MnNi15 (Pm-3m)

MnNi15 was built from MnFe15 (Pm-3m; itself a constructed crystal) by replacing Fe by Ni.

Method
Structure relaxed by r2SCAN in the program VASP. Relaxed separately: PBEsol (VASP), the machine-learned potential SevenNet-l3i5 and vdW-DF2 (VASP).

Computing times, on virtual CPUs of a shared Intel Xeon server
Method | k-points | One run
r2SCAN (VASP) | 6×6×6 | 2.9 min on 16 CPUs
PBEsol (VASP) | 6×6×6 | 3.8 min on 6 CPUs
vdW-DF2 (VASP) | 6×6×6 | 2.3 min on 8 CPUs
SevenNet-l3i5 | n/a | 1.3 s on 1 CPU
One run is the wall time to compute the 16-atom cell from scratch, at fixed geometry with those k-points, plus any analysis of its bands, orbitals and charges, which differs between methods.

A machine-learned potential finds that this structure, once disturbed, distorts and gains at least 90 meV per atom. r2SCAN tends to overstate a metal's moments. The formation energy's elemental references include antiferromagnetic fcc Mn. vdW-DF2 is the second nonlocal van der Waals functional, made for molecules. The density of states is a broadened average over interpolated bands, and can be 20% or more from the value at the Fermi level itself. The spins were started parallel, and another order may lie lower.

Properties
Property | r2SCAN | PBEsol | SevenNet-l3i5 | vdW-DF2
Formation energy (eV/atom) | 0.071 | 0.085 | 0.053 | 0.056
Spin moment per atom (μB) | 0.80 | 0.60 | n/a | 0.69
Volume per atom (Å³) | 10.79 | 10.55 | 10.87 | 11.98
Density of states within 0.4 eV of E_F (states/eV per atom) | 1.37 | 1.90 | n/a | 2.05

It has no band gap in r2SCAN, and the states at the Fermi level are mainly Ni d.

Stability
At 0 K, SevenNet-l3i5 finds it unstable against strain. In r2SCAN it is unstable against its elements.

Structure
{"space_group": "Pm-3m (No. 221)", "abc_angstrom": [5.567, 5.567, 5.567], "angles": [90, 90, 90], "sites": [["Mn", "1a", 0, 0, 0], ["Ni", "1b", 0.5, 0.5, 0.5], ["Ni", "3c", 0, 0.5, 0.5], ["Ni", "3d", 0, 0, 0.5], ["Ni", "8g", 0.2541, 0.2541, 0.2541]]}